Crystal record: Be2LaN2Cl (P-6m2)

This crystal was modelled from Be2ScN2Cl (P-6m2; itself a randomly generated crystal) by replacing Sc by Y, then replacing Y by Lu, then replacing Lu by La.

The geometry is from PBE (VASP, 520 eV cutoff) under symmetry constraints. Single-point runs followed with the hybrid HSE06@PBE (GPAW). Values from the machine-learned potential PET-MAD-S 1.6+D3(BJ) and MS2 (GPAW) follow a separate relaxation.

Computing times, on virtual CPUs of a shared server
Method | k-points | One run
PBE (VASP) | 9×9×3 | not given
MS2 (GPAW) | 9×9×3 | 5.3 min on 2 CPUs
HSE06@PBE (GPAW) | 5×5×2 | 66 s on 2 CPUs
PET-MAD-S 1.6+D3(BJ) | n/a | under 1 s on 1 CPU
One run is the wall time to compute the 6-atom cell from scratch, at fixed geometry with those k-points, plus any analysis of its bands, orbitals and charges, which differs between methods.

A machine-learned potential finds that this structure, once disturbed, distorts and gains at least 362 meV per atom. The HSE06@PBE k-mesh misses a band edge, which was reached by a step of 0.16 eV along the PBE bands.

The crystal is hexagonal (P-6m2). Its primitive cell in fractional coordinates:
a, b, c = 3.214, 3.214, 8.678 Å; α, β, γ = 90°, 90°, 120°
Be 0 0 0.2304
Be 0 0 0.7696
N 0.3333 0.6667 0.3063
N 0.3333 0.6667 0.6937
Cl 0 0 0
La 0.6667 0.3333 0.5

Property | Method and value
Band gap (eV) | PBE gives 1.48, HSE06@PBE gives 3.08, MS2 gives 1.63
Formation energy (eV/atom) | PBE gives −0.785, PET-MAD-S 1.6+D3(BJ) gives −1.003, MS2 gives −0.848
Volume per atom (Å³) | PBE gives 12.93, PET-MAD-S 1.6+D3(BJ) gives 12.68, MS2 gives 12.67
Harmonic-mean electron mass (m_e) | PBE gives 0.735, MS2 gives 0.819
Mean electronic permittivity | PBE gives 7.33
Highest TO phonon at Γ (cm⁻¹) | PBE gives 784, PET-MAD-S 1.6+D3(BJ) gives 794

In PBE the gap is nearly direct; the valence edge is mainly Cl p; the conduction edge is mainly La f and La d.

At 0 K, PBE finds it unstable, with imaginary vibration at the zone centre (down to 49i cm⁻¹).